Relaxed structures from a DFT study of As on Ga's site at the As core of the 30° Shockley partial in GaAs (F-43m)

They can include metastable forms and reference structures, such as a clean host or a free molecule. Learned potentials proposed many of the starting structures, and made any amorphous part.

The defect in the dipole's cell (As289Ga287, charge -1, net moment 1 μB), relaxed in r2SCAN:
576
Lattice="21.4436 -19.6645 0.9696 20.3312 19.6645 -0.8532 0 0 16.0337" pbc="T T T"
As 12.492 9.393 -0.378
Ga 28.723 10.231 -0.271
As 17.185 6.116 -0.202
As 24.152 6.122 -0.154
Ga 19.507 6.931 -0.161
Ga 26.458 6.939 -0.201
As 19.486 9.387 -0.167
As 26.427 9.389 -0.199
Ga 14.825 10.207 -0.244
Ga 21.803 10.204 -0.154
As 14.854 12.67 -0.21
Ga 24.218 3.67 -0.104
As 21.804 12.658 -0.112
Ga 17.186 13.484 -0.13
Ga 24.114 13.479 -0.132
As 17.249 15.941 -0.04
As 24.136 15.931 -0.046
Ga 19.581 16.776 -0.007
Ga 26.863 -2.858 0.227
Ga 12.987 -2.922 0.328
As 31.644 -3.586 0.389
Ga 10.723 -6.28 0.504
Ga 31.624 -6.069 0.486
As 10.746 -3.881 0.541
As 8.389 -7.004 0.622
Ga 6.099 -2.889 0.762
Ga 34 -2.807 0.861
As 6.098 -0.424 0.955
Ga 3.874 0.439 1.013
As 41.217 -0.425 1.114
Ga 38.93 0.411 1.169
As 4.21 2.883 1.211
As 34.163 -0.365 1.283
Ga 6.579 3.675 1.265
As 6.636 6.135 1.36
Ga 34.488 3.751 1.511
As 34.527 6.192 1.543
Ga 8.991 6.901 1.513
As 11.405 2.755 1.632
Ga 11.327 10.245 1.599
As 32.19 2.998 1.678
As 13.678 6.108 1.694
Ga 29.909 6.998 1.68
As 29.892 9.435 1.708
Ga 13.713 3.644 1.756
Ga 27.68 3.68 1.849
As 27.623 6.135 1.794
Ga 16.006 6.93 1.786
As 15.996 9.39 1.774
As 22.957 9.382 1.846
Ga 18.321 10.205 1.834
Ga 25.267 10.196 1.815
As 18.422 2.846 1.884
As 25.383 2.855 1.903
Ga 20.735 3.663 1.904
As 20.675 6.116 1.852
Ga 22.987 6.931 1.85
As 25.256 12.643 1.854
As 18.336 12.663 1.877
Ga 20.656 13.483 1.902
As 9.487 -0.668 2.023
As 23.224 -0.422 2.034
As 30.046 -0.407 1.95
Ga 11.714 0.319 2.011
Ga 18.549 0.395 2.037
Ga 25.522 0.403 2
As 20.703 15.939 1.992
Ga 23.018 16.774 1.982
As 16.248 -0.427 2.059
As 18.726 -16.79 2.215
Ga 21.039 -15.959 2.181
As 21.047 -3.688 2.179
Ga 16.403 -2.875 2.21
Ga 23.357 -2.873 2.181
As 21.107 -13.504 2.254
Ga 16.499 -12.668 2.317
Ga 23.428 -12.686 2.26
As 16.504 -10.22 2.34
As 23.451 -10.229 2.285
Ga 18.812 -9.406 2.291
Ga 25.777 -9.416 2.323
As 18.792 -6.955 2.271
As 25.77 -6.959 2.297
Ga 21.103 -6.14 2.251
As 14.127 -3.737 2.326
As 28.054 -3.68 2.274
Ga 30.374 -2.821 2.314
Ga 14.163 -6.177 2.369
Ga 28.095 -6.137 2.366
Ga 32.171 0.657 2.377
As 30.452 -10.277 2.459
Ga 11.878 -9.44 2.481
As 11.864 -7.004 2.517
As 32.793 -6.94 2.525
Ga 9.551 -3.049 2.511
Ga 7.226 -6.21 2.644
As 7.236 -3.776 2.711
Ga 35.134 -6.154 2.752
As 35.189 -3.695 2.843
Ga 37.545 -2.891 2.943
Ga 7.436 0.396 2.877
As 2.798 -0.426 3.016
Ga 0.525 0.419 3.059
As 37.787 -0.437 3.156
Ga 35.506 0.367 3.25
As 7.77 2.825 3.272
As 35.613 2.858 3.466
Ga 10.158 3.563 3.558
As 10.159 6.056 3.56
Ga 33.38 6.991 3.571
As 12.492 9.397 3.632
Ga 31.084 3.849 3.693
As 31.051 6.263 3.687
Ga 12.486 6.918 3.672
Ga 28.738 10.222 3.735
As 14.918 2.837 3.807
As 28.843 2.862 3.84
As 17.185 6.117 3.808
Ga 19.507 6.932 3.848
Ga 26.464 6.947 3.804
As 19.487 9.388 3.841
As 26.432 9.396 3.808
Ga 14.824 10.213 3.765
As 14.845 12.677 3.801
As 21.916 2.85 3.918
Ga 17.241 3.66 3.868
Ga 24.218 3.668 3.901
As 24.159 6.122 3.851
Ga 21.805 10.206 3.854
As 21.813 12.662 3.895
Ga 17.177 13.484 3.884
Ga 24.127 13.483 3.875
As 19.763 -0.422 4.031
As 26.634 -0.422 4.045
Ga 15.056 0.388 4.049
Ga 22.057 0.399 4.023
Ga 28.917 0.381 3.974
As 17.23 15.941 3.981
As 24.171 15.941 3.955
Ga 19.558 16.773 4.01
As 12.744 -0.455 4.136
As 22.176 -16.783 4.181
Ga 17.575 -15.963 4.237
Ga 24.507 -15.953 4.19
As 17.584 -3.695 4.208
As 24.535 -3.694 4.208
Ga 19.881 -2.872 4.174
Ga 26.851 -2.866 4.242
As 17.639 -13.505 4.305
As 24.583 -13.498 4.268
Ga 19.95 -12.685 4.267
Ga 26.919 -12.689 4.323
As 19.967 -10.229 4.292
As 26.951 -10.226 4.341
Ga 22.283 -9.413 4.285
As 22.269 -6.959 4.263
Ga 17.635 -6.145 4.278
Ga 24.589 -6.147 4.285
Ga 12.947 -2.897 4.306
Ga 15.355 -9.421 4.363
Ga 29.289 -9.417 4.437
As 15.337 -6.979 4.354
As 29.3 -6.94 4.393
As 31.66 -3.585 4.393
As 13.052 -10.241 4.454
Ga 10.686 -6.167 4.526
Ga 31.629 -6.069 4.489
As 8.388 -6.999 4.629
As 10.656 -3.706 4.569
Ga 6.159 -2.912 4.758
Ga 34.039 -2.845 4.854
As 6.344 -0.446 4.906
Ga 32.255 0.652 4.861
Ga 4.045 0.416 4.985
As 41.138 -0.427 5.154
Ga 38.855 0.414 5.217
As 4.236 2.875 5.211
As 34.377 -0.431 5.279
Ga 6.589 3.68 5.266
As 6.642 6.141 5.361
Ga 34.509 3.756 5.492
Ga 8.987 6.925 5.525
As 32.227 2.977 5.643
As 34.534 6.196 5.556
Ga 11.327 10.253 5.607
As 11.377 2.777 5.661
As 13.675 6.106 5.708
Ga 29.905 7.008 5.719
As 29.893 9.442 5.73
Ga 13.716 3.639 5.775
Ga 27.672 3.685 5.827
As 27.619 6.14 5.802
Ga 16.006 6.93 5.796
As 15.997 9.39 5.78
Ga 18.324 10.205 5.842
Ga 25.272 10.199 5.824
As 30.243 -0.35 5.945
As 18.441 2.853 5.89
As 25.378 2.855 5.911
Ga 20.75 3.668 5.911
As 20.683 6.121 5.858
Ga 22.995 6.934 5.855
As 22.962 9.386 5.854
As 25.26 12.647 5.866
As 18.342 12.661 5.881
Ga 20.662 13.484 5.907
As 16.317 -0.427 6.023
Ga 18.604 0.403 6.013
Ga 25.49 0.402 6.033
As 20.714 15.94 5.99
Ga 23.031 16.778 5.977
As 23.205 -0.425 6.051
As 18.71 -16.787 6.228
Ga 21.027 -15.956 6.195
As 21.047 -3.691 6.192
Ga 16.418 -2.878 6.201
Ga 23.356 -2.875 6.192
Ga 11.616 0.364 6.189
As 21.1 -13.5 6.265
Ga 16.506 -12.668 6.328
Ga 23.421 -12.677 6.271
As 23.451 -10.221 6.294
Ga 18.815 -9.407 6.304
Ga 25.778 -9.407 6.333
As 18.794 -6.956 6.286
As 25.777 -6.948 6.304
Ga 21.104 -6.142 6.263
As 14.13 -3.719 6.291
As 28.077 -3.659 6.277
Ga 30.402 -2.783 6.312
As 16.508 -10.222 6.36
Ga 14.171 -6.167 6.356
Ga 28.106 -6.121 6.368
As 30.45 -10.261 6.469
Ga 11.883 -9.448 6.465
As 11.876 -7.014 6.475
As 32.789 -6.934 6.535
Ga 7.234 -6.212 6.657
As 7.229 -3.774 6.748
Ga 9.53 -3.01 6.667
Ga 35.129 -6.149 6.771
As 35.173 -3.69 6.879
Ga 37.523 -2.879 6.965
As 2.849 -0.419 6.96
Ga 0.566 0.42 7.019
Ga 7.347 0.425 6.994
As 37.698 -0.419 7.215
As 9.525 -0.611 7.257
Ga 35.406 0.445 7.341
As 7.754 2.852 7.288
As 35.597 2.903 7.488
Ga 10.15 3.605 7.582
As 10.153 6.087 7.571
Ga 33.374 7 7.582
As 12.495 9.408 7.638
Ga 31.086 3.733 7.68
As 31.071 6.186 7.688
Ga 12.488 6.934 7.68
Ga 28.729 10.233 7.746
As 14.954 2.852 7.813
As 28.814 2.887 7.839
As 17.2 6.132 7.815
Ga 26.462 6.942 7.815
As 19.493 9.396 7.85
As 26.432 9.393 7.818
Ga 14.83 10.215 7.772
As 14.856 12.676 7.806
Ga 29.001 0.442 7.91
As 21.922 2.853 7.928
Ga 17.267 3.68 7.873
Ga 24.224 3.674 7.91
As 24.157 6.126 7.862
Ga 19.52 6.942 7.856
Ga 21.81 10.21 7.863
As 21.811 12.664 7.904
Ga 17.188 13.487 7.887
Ga 24.122 13.482 7.885
As 19.76 -0.419 8.042
As 26.702 -0.409 8.024
Ga 15.222 0.411 8.023
Ga 22.051 0.4 8.038
As 17.25 15.943 7.977
As 24.145 15.935 7.966
Ga 19.581 16.776 8.012
As 12.977 -0.461 8.063
As 22.185 -16.783 8.18
Ga 24.515 -15.954 8.189
As 17.573 -3.69 8.218
As 24.545 -3.684 8.215
Ga 19.876 -2.87 8.182
Ga 26.864 -2.858 8.243
Ga 17.576 -15.959 8.255
As 17.64 -13.503 8.319
As 24.585 -13.498 8.269
Ga 19.951 -12.683 8.28
Ga 26.919 -12.691 8.327
As 19.972 -10.227 8.303
As 26.951 -10.226 8.348
Ga 22.288 -9.409 8.297
As 22.276 -6.955 8.274
Ga 17.627 -6.141 8.288
Ga 24.596 -6.139 8.293
Ga 12.995 -2.916 8.305
Ga 15.341 -9.408 8.372
Ga 29.282 -9.401 8.442
As 15.319 -6.957 8.365
As 29.294 -6.929 8.402
As 31.643 -3.583 8.405
As 13.032 -10.216 8.472
Ga 10.739 -6.29 8.518
Ga 31.624 -6.065 8.5
As 10.761 -3.881 8.544
As 8.4 -7 8.637
Ga 6.112 -2.896 8.773
Ga 33.999 -2.806 8.878
As 6.156 -0.424 8.938
Ga 3.913 0.439 9.015
As 41.213 -0.425 9.14
Ga 38.927 0.411 9.191
As 4.217 2.887 9.225
As 34.159 -0.365 9.302
Ga 6.58 3.688 9.283
As 6.635 6.149 9.375
Ga 34.488 3.75 9.53
Ga 8.976 6.956 9.53
As 11.432 2.833 9.639
As 34.528 6.192 9.565
Ga 11.329 10.259 9.615
As 32.189 2.998 9.696
As 13.696 6.14 9.71
Ga 29.912 7.008 9.699
As 29.896 9.448 9.729
As 9.607 -0.595 9.812
Ga 13.753 3.684 9.773
As 27.626 6.141 9.812
Ga 16.024 6.951 9.803
As 16.005 9.407 9.79
Ga 25.279 10.212 9.832
As 18.451 2.861 9.9
As 25.386 2.859 9.921
Ga 20.757 3.677 9.92
Ga 27.682 3.684 9.867
As 20.689 6.13 9.869
Ga 23 6.943 9.867
As 22.97 9.396 9.863
Ga 18.331 10.217 9.851
As 18.344 12.672 9.893
As 25.274 12.663 9.87
Ga 20.665 13.49 9.919
As 30.043 -0.406 9.969
Ga 11.805 0.421 9.983
Ga 18.629 0.411 10.039
Ga 25.524 0.405 10.018
As 20.714 15.945 10.007
Ga 23.032 16.778 9.999
As 16.353 -0.417 10.052
As 23.226 -0.418 10.053
As 18.727 -16.79 10.234
Ga 21.039 -15.958 10.2
As 21.05 -3.685 10.198
Ga 16.421 -2.868 10.222
Ga 23.361 -2.869 10.198
As 21.107 -13.503 10.273
Ga 16.5 -12.668 10.337
Ga 23.427 -12.685 10.28
As 23.452 -10.228 10.304
Ga 18.815 -9.405 10.31
Ga 25.777 -9.413 10.343
As 18.795 -6.954 10.29
As 25.77 -6.956 10.315
Ga 21.106 -6.138 10.269
As 14.121 -3.685 10.335
As 28.054 -3.678 10.292
Ga 30.374 -2.82 10.332
As 16.506 -10.219 10.361
Ga 14.161 -6.14 10.379
Ga 28.095 -6.134 10.383
Ga 32.168 0.658 10.396
As 30.446 -10.238 10.473
Ga 11.878 -9.415 10.508
As 32.794 -6.93 10.541
Ga 9.578 -2.973 10.487
As 11.863 -6.968 10.552
Ga 7.248 -6.184 10.659
As 7.269 -3.742 10.722
Ga 35.136 -6.148 10.769
Ga 7.524 0.417 10.827
As 35.19 -3.691 10.86
Ga 37.546 -2.89 10.961
As 2.835 -0.422 11.023
Ga 0.551 0.419 11.07
As 37.784 -0.437 11.175
Ga 35.503 0.367 11.268
As 7.79 2.842 11.275
As 35.615 2.856 11.484
Ga 10.151 3.647 11.54
As 10.158 6.119 11.556
Ga 33.38 7 11.588
As 12.498 9.414 11.648
Ga 31.084 3.853 11.711
As 31.052 6.267 11.705
Ga 12.496 6.941 11.686
As 14.965 2.876 11.815
As 17.204 6.142 11.824
Ga 26.471 6.96 11.822
As 26.442 9.413 11.826
Ga 14.83 10.224 11.783
Ga 28.747 10.251 11.753
As 14.849 12.686 11.818
As 21.922 2.857 11.939
As 28.842 2.864 11.858
Ga 17.279 3.692 11.883
Ga 24.223 3.676 11.92
As 24.165 6.131 11.87
Ga 19.523 6.949 11.865
As 19.498 9.402 11.858
Ga 21.815 10.218 11.871
As 21.824 12.673 11.911
Ga 17.182 13.49 11.9
Ga 24.138 13.495 11.893
As 12.941 -0.369 11.99
Ga 15.215 0.442 12.025
Ga 22.065 0.404 12.048
Ga 28.914 0.383 11.993
As 17.236 15.945 11.997
As 24.19 15.952 11.971
Ga 19.565 16.775 12.025
As 19.773 -0.414 12.064
As 26.63 -0.421 12.066
As 22.183 -16.783 12.197
Ga 24.514 -15.955 12.208
As 17.585 -3.689 12.226
As 24.534 -3.691 12.228
Ga 19.884 -2.866 12.191
Ga 17.576 -15.964 12.255
As 17.641 -13.505 12.323
As 24.586 -13.499 12.285
Ga 19.951 -12.684 12.285
Ga 26.92 -12.688 12.344
As 19.968 -10.227 12.311
Ga 22.285 -9.411 12.304
As 22.27 -6.956 12.283
Ga 17.634 -6.14 12.295
Ga 24.589 -6.145 12.304
Ga 26.851 -2.865 12.261
Ga 12.945 -2.828 12.327
As 26.953 -10.225 12.36
Ga 15.352 -9.405 12.376
As 15.331 -6.958 12.365
As 29.3 -6.933 12.414
As 31.66 -3.583 12.411
As 13.051 -10.229 12.472
Ga 29.287 -9.407 12.462
Ga 10.682 -6.066 12.55
Ga 31.63 -6.066 12.509
As 10.632 -3.572 12.609
As 8.401 -6.962 12.65
Ga 6.182 -2.892 12.776
Ga 34.04 -2.845 12.871
As 6.428 -0.434 12.896
Ga 32.254 0.653 12.879
Ga 4.105 0.411 12.986
As 41.15 -0.425 13.161
Ga 38.864 0.414 13.23
As 4.247 2.872 13.225
As 34.374 -0.431 13.297
Ga 6.599 3.67 13.288
As 6.65 6.134 13.375
Ga 34.509 3.756 13.507
As 11.389 2.838 13.58
As 34.535 6.197 13.569
Ga 8.992 6.923 13.551
Ga 11.328 10.253 13.628
As 32.227 2.977 13.659
As 13.678 6.11 13.718
Ga 29.905 7.015 13.735
As 29.893 9.452 13.746
As 11.395 0.381 13.777
Ga 13.747 3.641 13.788
Ga 27.672 3.688 13.844
As 27.62 6.144 13.82
Ga 16.009 6.935 13.812
As 15.999 9.394 13.797
Ga 25.275 10.209 13.842
As 18.441 2.857 13.912
As 25.377 2.858 13.931
Ga 20.75 3.672 13.932
As 20.685 6.125 13.877
Ga 22.997 6.939 13.873
As 22.965 9.391 13.871
Ga 18.326 10.208 13.859
As 18.344 12.664 13.898
As 25.267 12.659 13.885
Ga 20.665 13.487 13.923
As 30.242 -0.35 13.962
Ga 18.596 0.406 14.049
As 20.72 15.943 14.005
Ga 23.038 16.782 13.993
As 16.31 -0.417 14.064
As 23.198 -0.422 14.08
Ga 25.486 0.404 14.056
As 18.714 -16.787 14.244
Ga 21.031 -15.957 14.211
As 21.043 -3.687 14.212
Ga 16.407 -2.871 14.213
Ga 23.353 -2.872 14.211
As 21.103 -13.501 14.281
Ga 16.505 -12.664 14.341
Ga 23.424 -12.678 14.288
As 23.453 -10.222 14.311
Ga 18.814 -9.403 14.32
As 18.791 -6.952 14.303
As 25.778 -6.949 14.323
Ga 21.102 -6.139 14.28
As 14.115 -3.694 14.313
As 28.077 -3.659 14.297
Ga 30.402 -2.784 14.33
As 16.507 -10.216 14.37
Ga 25.78 -9.408 14.353
Ga 14.163 -6.143 14.368
Ga 28.106 -6.122 14.391
As 30.452 -10.263 14.491
Ga 11.877 -9.422 14.475
As 11.865 -6.98 14.484
As 32.791 -6.934 14.554
Ga 7.238 -6.182 14.68
Ga 35.13 -6.149 14.79
As 7.242 -3.744 14.775
Ga 9.512 -2.857 14.766
As 35.175 -3.689 14.896
Ga 37.526 -2.879 14.98
As 2.869 -0.416 14.96
Ga 0.581 0.418 15.024
Ga 7.356 0.362 15.065
As 37.702 -0.419 15.227
As 7.733 2.813 15.305
Ga 35.409 0.445 15.356
As 35.598 2.903 15.503
As 9.532 -0.513 15.574
Ga 10.138 3.511 15.588
As 10.159 6.024 15.575
Ga 33.372 7.001 15.592
Ga 31.086 3.733 15.695
As 31.071 6.185 15.701
Ga 12.479 6.912 15.696
As 14.923 2.813 15.834
Ga 29.001 0.442 15.927
As 21.914 2.85 15.95
As 28.814 2.887 15.856
Ga 17.235 3.658 15.89
As 12.833 -0.516 16.043
As 26.703 -0.41 16.042
Ga 15.089 0.35 16.042
As 19.733 -0.419 16.082
Ga 22.029 0.398 16.067
As 22.19 -16.785 16.196
Ga 24.521 -15.958 16.204
As 17.561 -3.685 16.236
As 24.544 -3.685 16.232
Ga 19.865 -2.87 16.201
Ga 17.578 -15.959 16.27
As 17.639 -13.501 16.332
As 24.589 -13.502 16.284
Ga 19.951 -12.682 16.295
Ga 26.926 -12.7 16.344
As 19.971 -10.227 16.319
Ga 22.287 -9.41 16.313
As 22.275 -6.955 16.289
Ga 17.62 -6.137 16.305
Ga 24.594 -6.14 16.31
As 26.954 -10.234 16.366
Ga 15.34 -9.407 16.382
As 15.315 -6.958 16.372
As 29.296 -6.939 16.423
As 13.03 -10.215 16.475
Ga 29.287 -9.414 16.468
